Relaxed structures from a DFT study of interstitial O at the intrinsic stacking fault on (111) in Rh (Fm-3m)

They can include metastable forms and reference structures, such as a clean host or a free molecule. Learned potentials proposed many of the starting structures, and made any amorphous part.

A guest at one site (ORh132), relaxed in r2SCAN:
133
Lattice="8.0634 -4.6554 0 0 9.3109 0 0 0 24.1441" pbc="T T T"
Rh 4.032 -2.328 0.005
Rh 6.719 -2.328 0.005
Rh 2.688 0 0.009
Rh 5.376 -0.001 0.006
Rh 1.344 2.327 0.009
Rh 4.031 2.327 0.009
Rh 6.72 2.327 0.005
Rh 0 4.656 0.005
Rh 2.688 4.656 0.006
Rh 5.375 4.656 0.005
Rh 8.062 4.655 0.006
Rh 1.343 6.983 0.005
Rh 5.375 -3.104 2.191
Rh 1.344 -0.776 2.193
Rh 4.031 -0.776 2.193
Rh 6.719 -0.776 2.193
Rh 0 1.552 2.193
Rh 2.688 1.552 2.194
Rh 5.375 1.552 2.193
Rh 1.344 3.879 2.193
Rh 4.032 3.879 2.193
Rh 6.719 3.879 2.193
Rh 0 6.207 2.191
Rh 2.688 6.207 2.193
Rh 6.719 -3.878 4.378
Rh 2.688 -1.552 4.379
Rh 5.374 -1.552 4.378
Rh 1.343 0.776 4.38
Rh 4.032 0.776 4.38
Rh 6.719 0.777 4.378
Rh -0.001 3.104 4.379
Rh 2.688 3.104 4.38
Rh 5.376 3.104 4.379
Rh 1.343 5.431 4.378
Rh 4.033 5.431 4.378
Rh 0.001 7.758 4.378
Rh 6.718 -2.326 6.569
Rh 2.688 -0.002 6.567
Rh 5.378 -0.002 6.568
Rh 8.061 0.001 6.569
Rh 1.342 2.329 6.567
Rh 4.033 2.329 6.567
Rh 6.721 2.329 6.569
Rh 2.688 4.658 6.568
Rh 5.378 4.656 6.569
Rh 8.061 4.654 6.568
Rh 1.344 6.981 6.569
Rh 4.031 6.981 6.569
Rh 8.057 -3.099 8.746
Rh 4.031 -0.784 8.746
Rh 2.688 1.552 8.743
Rh 5.382 1.556 8.746
Rh 1.336 3.883 8.746
Rh 4.039 3.883 8.746
Rh 1.344 8.527 8.746
Rh 5.375 -3.104 8.754
Rh 6.719 -0.776 8.763
Rh 6.719 3.879 8.763
Rh 0 6.207 8.754
Rh 2.688 6.207 8.763
Rh 5.377 -1.562 10.95
Rh 1.295 0.748 10.883
Rh 4.081 0.748 10.883
Rh 6.729 0.78 10.95
Rh 8.062 3.093 10.95
Rh 2.688 3.16 10.883
Rh 1.336 5.438 10.95
Rh 4.04 5.438 10.95
Rh 6.71 5.435 10.95
Rh 2.688 -1.545 10.951
Rh 0.006 3.1 10.951
Rh 5.369 3.1 10.951
Rh 2.688 1.552 12.851
Rh 5.375 -3.104 13.177
Rh 8.062 -3.107 13.162
Rh 4.035 -0.776 13.162
Rh 6.725 -0.779 13.17
Rh 5.377 1.549 13.162
Rh 1.346 3.882 13.162
Rh 4.03 3.882 13.162
Rh 6.714 3.876 13.17
Rh 0 6.207 13.177
Rh 2.688 6.214 13.17
Rh 1.341 8.535 13.162
O 2.688 1.552 14.768
Rh 5.409 -1.586 15.38
Rh 2.688 -1.547 15.37
Rh 6.766 0.764 15.38
Rh 0.004 3.101 15.37
Rh 5.371 3.101 15.37
Rh 8.029 3.069 15.38
Rh 6.672 5.419 15.38
Rh 1.331 5.478 15.38
Rh 4.044 5.478 15.38
Rh 1.139 0.658 15.457
Rh 4.236 0.658 15.457
Rh 2.688 3.34 15.457
Rh 4.031 -2.317 17.579
Rh 6.729 -2.333 17.579
Rh 2.688 0.001 17.589
Rh 5.408 -0.019 17.617
Rh 1.345 2.327 17.589
Rh 4.03 2.327 17.589
Rh 6.71 2.322 17.579
Rh 0.009 4.65 17.579
Rh 5.366 4.65 17.579
Rh 8.031 4.636 17.617
Rh 2.688 4.693 17.617
Rh 1.344 6.994 17.579
Rh 5.375 -3.104 19.771
Rh 8.061 -3.107 19.779
Rh 4.035 -0.776 19.779
Rh 6.729 -0.781 19.785
Rh 5.378 1.549 19.779
Rh 2.688 1.552 19.774
Rh 1.345 3.883 19.779
Rh 4.03 3.883 19.779
Rh 6.71 3.874 19.785
Rh 0 6.207 19.771
Rh 2.688 6.218 19.785
Rh 1.34 8.534 19.779
Rh 6.719 -3.879 21.962
Rh 5.375 -1.552 21.962
Rh 2.688 -1.546 21.967
Rh 1.345 0.776 21.967
Rh 4.031 0.776 21.967
Rh 6.72 0.776 21.962
Rh 0.005 3.101 21.967
Rh 2.688 3.102 21.967
Rh 5.371 3.101 21.967
Rh 1.343 5.431 21.962
Rh 4.032 5.431 21.962
Rh 0 7.759 21.962

A guest at one site (ORh132), relaxed in r2SCAN:
133
Lattice="8.0634 -4.6554 0 0 9.3109 0 0 0 24.1441" pbc="T T T"
Rh 4.032 -2.328 -0.002
Rh 6.719 -2.328 -0.002
Rh 0 0 -0.002
Rh 2.688 0 -0.002
Rh 5.376 0 -0.002
Rh 1.344 2.327 -0.002
Rh 4.032 2.327 -0.002
Rh 6.72 2.327 -0.002
Rh 0 4.655 -0.002
Rh 2.688 4.655 -0.002
Rh 5.376 4.655 -0.002
Rh 1.344 6.983 -0.002
Rh 5.376 -3.103 2.184
Rh 4.031 -0.777 2.184
Rh 6.719 -0.775 2.184
Rh 0 1.551 2.184
Rh 2.688 1.551 2.184
Rh 5.376 1.552 2.184
Rh 1.344 3.88 2.184
Rh 4.033 3.88 2.184
Rh 6.721 3.879 2.184
Rh -0.001 6.206 2.184
Rh 2.689 6.206 2.184
Rh 1.344 8.533 2.184
Rh 6.723 -3.878 4.369
Rh 2.689 -1.553 4.37
Rh 5.375 -1.552 4.37
Rh 1.344 0.775 4.37
Rh 4.029 0.778 4.369
Rh 6.72 0.776 4.37
Rh 0 3.104 4.37
Rh 2.689 3.104 4.37
Rh 5.377 3.103 4.37
Rh 1.344 5.427 4.369
Rh 4.032 5.432 4.37
Rh 0 7.758 4.37
Rh 4.032 -2.328 6.563
Rh 6.716 -2.325 6.56
Rh 2.688 -0.005 6.56
Rh 5.369 0.004 6.554
Rh 8.06 0.002 6.56
Rh 1.344 2.327 6.556
Rh 4.036 2.33 6.56
Rh 6.72 2.327 6.563
Rh 2.692 4.657 6.56
Rh 5.383 4.659 6.554
Rh 1.344 6.975 6.554
Rh 0.001 9.306 6.56
Rh 8.06 -3.106 8.73
Rh 6.707 -0.769 8.732
Rh 2.691 1.55 8.73
Rh 1.344 3.883 8.73
Rh 4.045 3.887 8.732
Rh 1.344 8.52 8.732
Rh 5.377 -3.102 8.751
Rh 4.03 -0.776 8.751
Rh 5.375 1.553 8.751
Rh 6.722 3.88 8.751
Rh 0 6.205 8.751
Rh 2.689 6.205 8.751
Rh 5.361 -1.559 10.948
Rh 7.954 -1.489 10.864
Rh 1.344 0.649 10.864
Rh 6.718 0.792 10.948
Rh 5.391 3.097 10.948
Rh 8.051 3.094 10.948
Rh 2.797 3.167 10.864
Rh 4.034 5.447 10.948
Rh 2.701 7.749 10.948
Rh 4.049 0.766 10.956
Rh 6.703 5.421 10.956
Rh 1.344 5.451 10.956
O 1.344 2.327 12.07
Rh 4.034 -0.792 13.192
Rh 6.703 -0.766 13.183
Rh 5.391 1.558 13.192
Rh 8.051 1.561 13.192
Rh 4.049 3.889 13.183
Rh 6.718 3.863 13.192
Rh 2.701 6.217 13.192
Rh 5.361 6.213 13.192
Rh 1.344 8.515 13.183
Rh 7.954 -3.167 13.276
Rh 2.797 1.488 13.276
Rh 1.344 4.006 13.276
Rh 2.689 -1.55 15.388
Rh 5.377 -1.554 15.388
Rh 8.06 -1.55 15.41
Rh 1.344 0.772 15.41
Rh 4.045 0.768 15.408
Rh 6.722 0.775 15.388
Rh 2.691 3.105 15.41
Rh 5.375 3.102 15.388
Rh 1.344 5.446 15.408
Rh 4.03 5.431 15.388
Rh 6.707 5.424 15.408
Rh 0 7.761 15.388
Rh 4.032 -2.328 17.576
Rh 6.716 -2.331 17.579
Rh 2.692 -0.002 17.579
Rh 5.383 -0.004 17.586
Rh 1.344 2.327 17.583
Rh 4.036 2.325 17.579
Rh 6.72 2.327 17.576
Rh 0.001 4.66 17.579
Rh 2.688 4.66 17.579
Rh 5.369 4.651 17.586
Rh 8.06 4.653 17.579
Rh 1.344 6.991 17.586
Rh 5.375 -3.104 19.769
Rh 1.344 -0.772 19.771
Rh 4.032 -0.777 19.769
Rh 6.723 -0.778 19.771
Rh 0 1.551 19.77
Rh 2.689 1.551 19.77
Rh 5.377 1.552 19.769
Rh 1.344 3.88 19.77
Rh 4.029 3.877 19.771
Rh 6.72 3.879 19.769
Rh 0 6.208 19.769
Rh 2.689 6.208 19.769
Rh 2.689 -1.552 21.956
Rh 5.376 -1.553 21.956
Rh 1.344 0.775 21.956
Rh 4.033 0.775 21.956
Rh 6.721 0.776 21.956
Rh 0 3.104 21.956
Rh 2.688 3.104 21.956
Rh 5.376 3.102 21.956
Rh 1.344 5.433 21.956
Rh 4.031 5.431 21.956
Rh 6.719 5.43 21.956
Rh -0.001 7.759 21.956

A guest at one site (ORh132), relaxed in r2SCAN:
133
Lattice="8.0634 -4.6554 0 0 9.3109 0 0 0 24.1441" pbc="T T T"
Rh 4.031 -2.328 -0.001
Rh 6.719 -2.328 -0.001
Rh 0 0 -0.001
Rh 2.688 0 -0.001
Rh 5.375 0 -0.001
Rh 1.344 2.327 -0.001
Rh 4.032 2.328 -0.001
Rh 6.72 2.328 -0.001
Rh 0 4.655 -0.001
Rh 2.688 4.655 -0.001
Rh 5.376 4.655 -0.001
Rh 1.344 6.983 -0.001
Rh 5.374 -3.103 2.184
Rh 8.062 -3.103 2.183
Rh 4.03 -0.775 2.184
Rh 6.718 -0.775 2.184
Rh 2.69 1.553 2.183
Rh 5.377 1.552 2.184
Rh 1.344 3.878 2.184
Rh 4.033 3.88 2.184
Rh 6.721 3.88 2.184
Rh 0 6.205 2.184
Rh 2.688 6.205 2.184
Rh 1.344 8.532 2.183
Rh 6.718 -3.879 4.37
Rh 8.062 -1.551 4.37
Rh 5.371 -1.549 4.366
Rh 1.344 0.776 4.366
Rh 4.033 0.777 4.37
Rh 6.719 0.776 4.374
Rh 2.689 3.104 4.37
Rh 5.381 3.106 4.366
Rh 1.344 5.425 4.366
Rh 4.032 5.431 4.374
Rh 0 7.757 4.37
Rh 2.687 7.757 4.37
Rh 6.708 -2.321 6.546
Rh 4.043 2.334 6.546
Rh 1.344 6.97 6.546
Rh 4.032 -2.329 6.565
Rh 2.693 -0.003 6.55
Rh 5.376 0 6.565
Rh 1.344 2.333 6.55
Rh 6.719 2.327 6.565
Rh 0 4.656 6.565
Rh 2.688 4.656 6.565
Rh 5.375 4.655 6.565
Rh 8.059 4.652 6.55
Rh 8.031 -3.085 8.694
Rh 2.72 1.57 8.694
Rh 1.344 8.498 8.694
Rh 4.029 -0.774 8.754
Rh 6.717 -0.772 8.752
Rh 8.061 1.547 8.752
Rh 5.38 1.552 8.752
Rh 1.344 3.876 8.754
Rh 4.035 3.883 8.752
Rh 6.723 3.881 8.754
Rh 2.69 6.202 8.752
Rh 5.371 6.207 8.752
Rh 1.344 0.776 10.668
Rh 8.061 -1.549 10.946
Rh 4.036 0.777 10.946
Rh 2.691 3.106 10.946
Rh 8.062 3.099 10.946
Rh 6.715 5.432 10.946
Rh 2.689 7.755 10.946
Rh 5.372 -1.55 10.954
Rh 6.719 0.776 10.954
Rh 5.379 3.106 10.954
Rh 1.344 5.427 10.954
Rh 4.032 5.431 10.954
O 1.344 0.776 12.585
Rh 4.024 -0.772 13.183
Rh 6.684 -0.739 13.186
Rh 8.049 1.502 13.186
Rh 5.426 1.564 13.186
Rh 1.344 3.87 13.183
Rh 4.067 3.917 13.186
Rh 6.727 3.884 13.183
Rh 2.703 6.157 13.186
Rh 5.325 6.219 13.186
Rh 7.859 -2.986 13.262
Rh 2.892 1.669 13.262
Rh 1.344 8.299 13.262
Rh 5.376 -1.552 15.39
Rh 8.063 -1.532 15.417
Rh 1.344 0.776 15.422
Rh 4.05 0.766 15.417
Rh 6.719 0.776 15.406
Rh 2.689 3.124 15.417
Rh 5.375 3.103 15.39
Rh 8.046 3.092 15.417
Rh 1.344 5.431 15.39
Rh 4.032 5.431 15.406
Rh 6.701 5.422 15.417
Rh 2.705 7.748 15.417
Rh 4.035 -2.33 17.588
Rh 6.717 -2.327 17.586
Rh 2.69 -0.001 17.581
Rh 5.379 -0.002 17.588
Rh 1.344 2.33 17.581
Rh 4.034 2.329 17.586
Rh 6.716 2.326 17.588
Rh 0 4.659 17.588
Rh 2.688 4.659 17.588
Rh 5.372 4.653 17.588
Rh 8.061 4.654 17.581
Rh 1.344 6.98 17.586
Rh 5.376 -3.105 19.776
Rh 4.029 -0.775 19.771
Rh 6.72 -0.776 19.776
Rh -0.001 1.552 19.771
Rh 2.688 1.552 19.771
Rh 5.375 1.551 19.776
Rh 1.344 3.876 19.771
Rh 4.031 3.879 19.776
Rh 6.722 3.881 19.771
Rh -0.001 6.207 19.776
Rh 2.688 6.207 19.776
Rh 1.344 8.534 19.771
Rh 6.72 -3.88 21.959
Rh 2.688 -1.551 21.959
Rh 5.376 -1.552 21.958
Rh 1.344 0.776 21.957
Rh 4.031 0.775 21.959
Rh 6.719 0.776 21.961
Rh 0.001 3.103 21.959
Rh 2.687 3.103 21.959
Rh 5.375 3.103 21.958
Rh 1.344 5.432 21.958
Rh 4.032 5.431 21.961
Rh 0 7.76 21.959

A guest at one site (ORh132), relaxed in r2SCAN:
133
Lattice="8.0634 -4.6554 0 0 9.3109 0 0 0 24.1441" pbc="T T T"
Rh 4.031 -2.328 0.01
Rh 6.725 -2.331 0.015
Rh 0.001 0.001 0.013
Rh 2.686 0.001 0.013
Rh 5.376 0.001 0.01
Rh 1.344 2.326 0.013
Rh 4.026 2.325 0.015
Rh 6.72 2.328 0.01
Rh -0.001 4.655 0.01
Rh 2.688 4.655 0.01
Rh 5.376 4.656 0.01
Rh 1.344 6.99 0.015
Rh 5.376 -3.104 2.198
Rh 1.344 -0.776 2.201
Rh 4.033 -0.776 2.198
Rh 6.72 -0.775 2.198
Rh 0 1.552 2.201
Rh 2.688 1.552 2.201
Rh 5.376 1.551 2.198
Rh 1.344 3.881 2.198
Rh 4.031 3.88 2.198
Rh 6.718 3.879 2.198
Rh -0.001 6.208 2.198
Rh 2.688 6.208 2.198
Rh 6.72 -3.88 4.386
Rh 2.688 -1.551 4.386
Rh 5.375 -1.551 4.387
Rh 1.344 0.776 4.389
Rh 4.032 0.776 4.386
Rh 6.72 0.776 4.386
Rh 0 3.104 4.386
Rh 2.688 3.104 4.386
Rh 5.376 3.104 4.387
Rh 1.344 5.431 4.387
Rh 4.032 5.432 4.386
Rh 0 7.759 4.386
Rh 6.72 -2.328 6.576
Rh 2.689 -0.001 6.576
Rh 5.377 0.001 6.576
Rh 8.062 0.001 6.576
Rh 1.344 2.33 6.576
Rh 4.031 2.328 6.576
Rh 6.719 2.326 6.576
Rh 2.689 4.657 6.576
Rh 5.374 4.656 6.576
Rh 8.062 4.655 6.576
Rh 1.344 6.984 6.576
Rh 4.032 6.982 6.576
Rh 5.375 -3.102 8.763
Rh 1.344 -0.776 8.759
Rh 4.033 -0.776 8.76
Rh 6.718 -0.776 8.763
Rh 0 1.552 8.759
Rh 2.688 1.552 8.759
Rh 5.376 1.553 8.763
Rh 1.344 3.881 8.76
Rh 4.033 3.88 8.763
Rh 6.719 3.879 8.76
Rh 0.001 6.206 8.763
Rh 2.687 6.206 8.763
Rh 8.062 -1.541 10.936
Rh 1.344 0.776 10.933
Rh 4.041 0.772 10.936
Rh 6.72 0.776 10.949
Rh 2.689 3.115 10.936
Rh 8.055 3.098 10.936
Rh 4.032 5.432 10.949
Rh 6.71 5.427 10.936
Rh 2.697 7.753 10.936
Rh 5.377 -1.553 10.956
Rh 5.374 3.103 10.956
Rh 1.344 5.434 10.956
Rh 8.019 -3.078 13.091
Rh 2.732 1.578 13.091
Rh 1.344 8.484 13.091
Rh 4.027 -0.773 13.162
Rh 6.717 -0.766 13.162
Rh 5.385 1.549 13.162
Rh 8.056 1.545 13.162
Rh 1.344 3.874 13.162
Rh 4.034 3.889 13.162
Rh 6.724 3.882 13.162
Rh 2.695 6.2 13.162
Rh 5.366 6.205 13.162
Rh 1.344 0.776 15.057
Rh 8.059 -1.546 15.348
Rh 4.039 0.777 15.348
Rh 2.692 3.11 15.348
Rh 8.061 3.097 15.348
Rh 6.712 5.433 15.348
Rh 2.691 7.753 15.348
Rh 5.377 -1.552 15.357
Rh 6.72 0.776 15.365
Rh 5.375 3.103 15.357
Rh 1.344 5.433 15.357
Rh 4.032 5.432 15.365
O 1.344 0.776 16.965
Rh 6.721 -2.328 17.557
Rh 2.896 -0.12 17.644
Rh 5.424 -0.01 17.565
Rh 8.049 0.047 17.565
Rh 4.03 2.327 17.557
Rh 6.686 2.291 17.565
Rh 1.344 2.568 17.644
Rh 7.855 4.535 17.644
Rh 5.327 4.645 17.565
Rh 2.703 4.703 17.565
Rh 4.065 6.947 17.565
Rh 1.344 6.985 17.557
Rh 5.383 -3.107 19.773
Rh 1.344 -0.775 19.781
Rh 4.061 -0.792 19.809
Rh 6.726 -0.78 19.773
Rh 5.368 1.548 19.773
Rh 0.001 1.551 19.781
Rh 2.687 1.551 19.781
Rh 1.344 3.913 19.809
Rh 4.025 3.875 19.773
Rh 6.691 3.863 19.809
Rh 0.001 6.216 19.773
Rh 2.687 6.216 19.773
Rh 2.692 -1.553 21.969
Rh 5.384 -1.557 21.977
Rh 1.344 0.776 21.964
Rh 4.035 0.773 21.969
Rh 6.72 0.776 21.963
Rh 0.001 3.108 21.969
Rh 2.687 3.108 21.969
Rh 5.367 3.099 21.977
Rh 8.059 3.103 21.969
Rh 1.344 5.442 21.977
Rh 4.032 5.432 21.963
Rh 6.717 5.428 21.969

A guest at one site (ORh132), relaxed in r2SCAN:
133
Lattice="8.0634 -4.6554 0 0 9.3109 0 0 0 24.1441" pbc="T T T"
Rh 4.033 -2.318 0.014
Rh 6.728 -2.333 0.014
Rh 2.688 0.001 0.023
Rh 1.345 2.328 0.023
Rh 4.031 2.328 0.023
Rh 6.712 2.323 0.014
Rh 0.009 4.652 0.014
Rh 5.367 4.652 0.014
Rh 1.343 6.993 0.014
Rh 5.406 -0.017 0.053
Rh 8.033 4.638 0.053
Rh 2.688 4.691 0.053
Rh 5.376 -3.103 2.204
Rh 8.061 -3.107 2.212
Rh 4.036 -0.776 2.212
Rh 6.731 -0.782 2.218
Rh 5.378 1.549 2.212
Rh 2.688 1.552 2.205
Rh 1.346 3.884 2.212
Rh 4.03 3.884 2.212
Rh 6.709 3.874 2.218
Rh 0 6.208 2.204
Rh 2.688 6.221 2.218
Rh 1.34 8.535 2.212
Rh 6.72 -3.878 4.396
Rh 5.375 -1.552 4.396
Rh 2.688 -1.545 4.401
Rh 1.345 0.777 4.4
Rh 4.031 0.777 4.4
Rh 6.72 0.777 4.396
Rh 0.006 3.101 4.401
Rh 2.688 3.103 4.4
Rh 5.37 3.101 4.401
Rh 1.344 5.431 4.396
Rh 4.032 5.431 4.396
Rh 0.001 7.759 4.396
Rh 4.032 -2.326 6.587
Rh 6.72 -2.328 6.587
Rh -0.001 0 6.587
Rh 2.688 0.001 6.59
Rh 5.377 0 6.587
Rh 1.345 2.328 6.59
Rh 4.031 2.328 6.59
Rh 6.719 2.327 6.587
Rh 0.001 4.656 6.587
Rh 2.688 4.657 6.587
Rh 5.375 4.656 6.587
Rh 1.344 6.984 6.587
Rh 5.376 -3.103 8.773
Rh 1.344 -0.775 8.773
Rh 4.032 -0.775 8.773
Rh 6.72 -0.775 8.772
Rh 0 1.552 8.773
Rh 2.688 1.552 8.776
Rh 5.376 1.552 8.773
Rh 1.344 3.88 8.773
Rh 4.032 3.88 8.773
Rh 6.72 3.88 8.772
Rh 0 6.208 8.773
Rh 2.688 6.208 8.772
Rh 6.719 -3.878 10.955
Rh 2.688 -1.552 10.952
Rh 5.375 -1.552 10.955
Rh 8.063 -1.551 10.952
Rh 1.344 0.776 10.956
Rh 4.032 0.776 10.956
Rh 6.721 0.777 10.955
Rh 2.688 3.105 10.956
Rh 5.377 3.105 10.952
Rh 1.343 5.432 10.955
Rh 4.033 5.432 10.955
Rh 0.001 7.758 10.955
Rh 5.376 -3.103 13.161
Rh 8.061 -3.1 13.156
Rh 4.031 -0.779 13.156
Rh 6.714 -0.772 13.153
Rh 2.688 1.552 13.154
Rh 5.379 1.555 13.156
Rh 1.34 3.881 13.156
Rh 4.036 3.881 13.156
Rh 6.725 3.883 13.153
Rh 0 6.208 13.161
Rh 2.688 6.201 13.153
Rh 1.345 8.532 13.156
Rh 6.719 -3.88 15.346
Rh 5.377 -1.552 15.346
Rh 8.056 -1.547 15.33
Rh 1.339 0.773 15.33
Rh 4.037 0.773 15.33
Rh 6.721 0.776 15.346
Rh 2.688 3.11 15.33
Rh 5.384 3.109 15.33
Rh 1.344 5.433 15.346
Rh 4.032 5.433 15.346
Rh -0.001 7.759 15.346
Rh 2.688 7.75 15.33
Rh 6.715 -2.327 17.535
Rh 0 0 17.54
Rh 2.688 -0.03 17.481
Rh 5.376 0 17.54
Rh 8.061 0.004 17.535
Rh 1.318 2.343 17.481
Rh 4.058 2.343 17.481
Rh 6.724 2.328 17.535
Rh 2.688 4.656 17.54
Rh 5.378 4.66 17.535
Rh 1.342 6.98 17.535
Rh 4.034 6.98 17.535
Rh 2.688 1.552 19.471
Rh 5.376 -3.103 19.746
Rh 8.056 -3.102 19.734
Rh 4.035 -0.783 19.734
Rh 6.722 -0.777 19.741
Rh 5.384 1.554 19.734
Rh 1.339 3.886 19.734
Rh 4.037 3.886 19.734
Rh 6.717 3.879 19.741
Rh 0 6.208 19.746
Rh 2.688 6.21 19.741
Rh 1.341 8.528 19.734
O 2.688 1.552 21.381
Rh 2.688 -1.55 21.946
Rh 0.001 3.104 21.946
Rh 5.375 3.104 21.946
Rh 5.409 -1.588 21.953
Rh 1.133 0.655 22.037
Rh 4.243 0.655 22.037
Rh 6.768 0.766 21.953
Rh 8.03 3.068 21.953
Rh 2.688 3.348 22.037
Rh 6.672 5.421 21.953
Rh 1.329 5.479 21.953
Rh 4.047 5.479 21.953

A guest at one site (ORh132), relaxed in r2SCAN:
133
Lattice="8.0634 -4.6554 0 0 9.3109 0 0 0 24.1441" pbc="T T T"
O 1.344 0.776 1.104
Rh 4.051 -0.787 2.211
Rh 6.718 -0.758 2.208
Rh 5.392 1.545 2.208
Rh 8.049 1.542 2.208
Rh 1.344 3.903 2.211
Rh 4.033 3.897 2.208
Rh 6.7 3.869 2.211
Rh 2.702 6.198 2.208
Rh 5.36 6.2 2.208
Rh 7.963 -3.045 2.299
Rh 2.789 1.61 2.299
Rh 1.344 8.419 2.299
Rh 5.377 -1.552 4.412
Rh 8.062 -1.539 4.428
Rh 1.344 0.776 4.448
Rh 4.043 0.772 4.428
Rh 6.72 0.776 4.413
Rh 2.689 3.116 4.428
Rh 5.374 3.103 4.412
Rh 8.054 3.097 4.428
Rh 1.344 5.433 4.412
Rh 4.032 5.432 4.413
Rh 6.709 5.427 4.428
Rh 2.698 7.752 4.428
Rh 6.718 -2.326 6.614
Rh 2.692 -0.002 6.615
Rh 5.376 0.002 6.606
Rh 8.062 0 6.606
Rh 1.344 2.333 6.615
Rh 4.033 2.329 6.614
Rh 6.721 2.327 6.606
Rh 2.69 4.655 6.606
Rh 5.375 4.658 6.606
Rh 8.06 4.654 6.615
Rh 1.344 6.982 6.614
Rh 4.03 6.982 6.606
Rh 5.376 -3.105 8.796
Rh 1.344 -0.776 8.797
Rh 4.033 -0.776 8.795
Rh 6.721 -0.775 8.796
Rh 0 1.552 8.797
Rh 2.688 1.552 8.797
Rh 5.375 1.551 8.796
Rh 8.062 1.553 8.796
Rh 1.344 3.882 8.795
Rh 4.03 3.88 8.796
Rh 6.718 3.879 8.795
Rh 2.689 6.209 8.796
Rh 6.72 -3.88 10.98
Rh 2.688 -1.551 10.98
Rh 5.377 -1.552 10.978
Rh 1.344 0.776 10.978
Rh 4.032 0.776 10.98
Rh 6.72 0.776 10.977
Rh 0.001 3.104 10.98
Rh 2.687 3.104 10.98
Rh 5.375 3.103 10.978
Rh 1.344 5.433 10.978
Rh 4.032 5.432 10.977
Rh 0 7.76 10.98
Rh 5.375 -3.103 13.18
Rh 1.344 -0.776 13.181
Rh 4.032 -0.775 13.181
Rh 6.719 -0.775 13.18
Rh -0.001 1.553 13.181
Rh 2.689 1.553 13.181
Rh 5.376 1.552 13.18
Rh 1.344 3.88 13.181
Rh 4.032 3.881 13.18
Rh 6.72 3.88 13.181
Rh 0 6.207 13.18
Rh 2.688 6.207 13.18
Rh 6.72 -3.879 15.362
Rh 2.688 -1.551 15.362
Rh 5.375 -1.551 15.364
Rh 1.344 0.776 15.362
Rh 4.032 0.776 15.362
Rh 6.72 0.776 15.363
Rh 0 3.104 15.362
Rh 2.688 3.104 15.362
Rh 5.376 3.104 15.364
Rh 1.344 5.431 15.364
Rh 4.032 5.432 15.363
Rh 0 7.76 15.362
Rh 4.029 -2.327 17.548
Rh 6.719 -2.327 17.549
Rh 0 0 17.548
Rh 2.688 0 17.548
Rh 5.374 0.003 17.548
Rh 8.062 -0.002 17.548
Rh 1.344 2.328 17.548
Rh 4.033 2.329 17.549
Rh 6.722 2.328 17.548
Rh 2.689 4.654 17.548
Rh 5.377 4.658 17.548
Rh 1.344 6.982 17.549
Rh 8.059 -3.101 19.734
Rh 4.034 -0.777 19.736
Rh 6.721 -0.774 19.744
Rh 2.692 1.555 19.734
Rh 5.376 1.55 19.744
Rh 8.062 1.553 19.744
Rh 1.344 3.883 19.736
Rh 4.03 3.881 19.744
Rh 6.717 3.879 19.736
Rh 2.69 6.208 19.744
Rh 5.376 6.206 19.744
Rh 1.344 8.531 19.734
Rh 6.71 -3.874 21.919
Rh 5.374 -1.55 21.935
Rh 8.054 -1.545 21.919
Rh 1.344 0.776 21.899
Rh 4.042 0.781 21.919
Rh 6.72 0.776 21.933
Rh 2.697 3.11 21.919
Rh 5.378 3.105 21.935
Rh 1.344 5.43 21.935
Rh 4.032 5.432 21.933
Rh -0.001 7.748 21.919
Rh 2.689 7.748 21.919
Rh 2.788 -0.057 24.049
Rh 1.344 2.444 24.049
Rh 7.963 4.598 24.049
Rh 6.699 -2.315 24.135
Rh 5.391 0.009 24.139
Rh 8.048 0.01 24.139
Rh 4.053 2.34 24.135
Rh 6.719 2.31 24.139
Rh 2.703 4.665 24.139
Rh 5.36 4.664 24.139
Rh 1.344 6.959 24.135
Rh 4.032 6.966 24.139
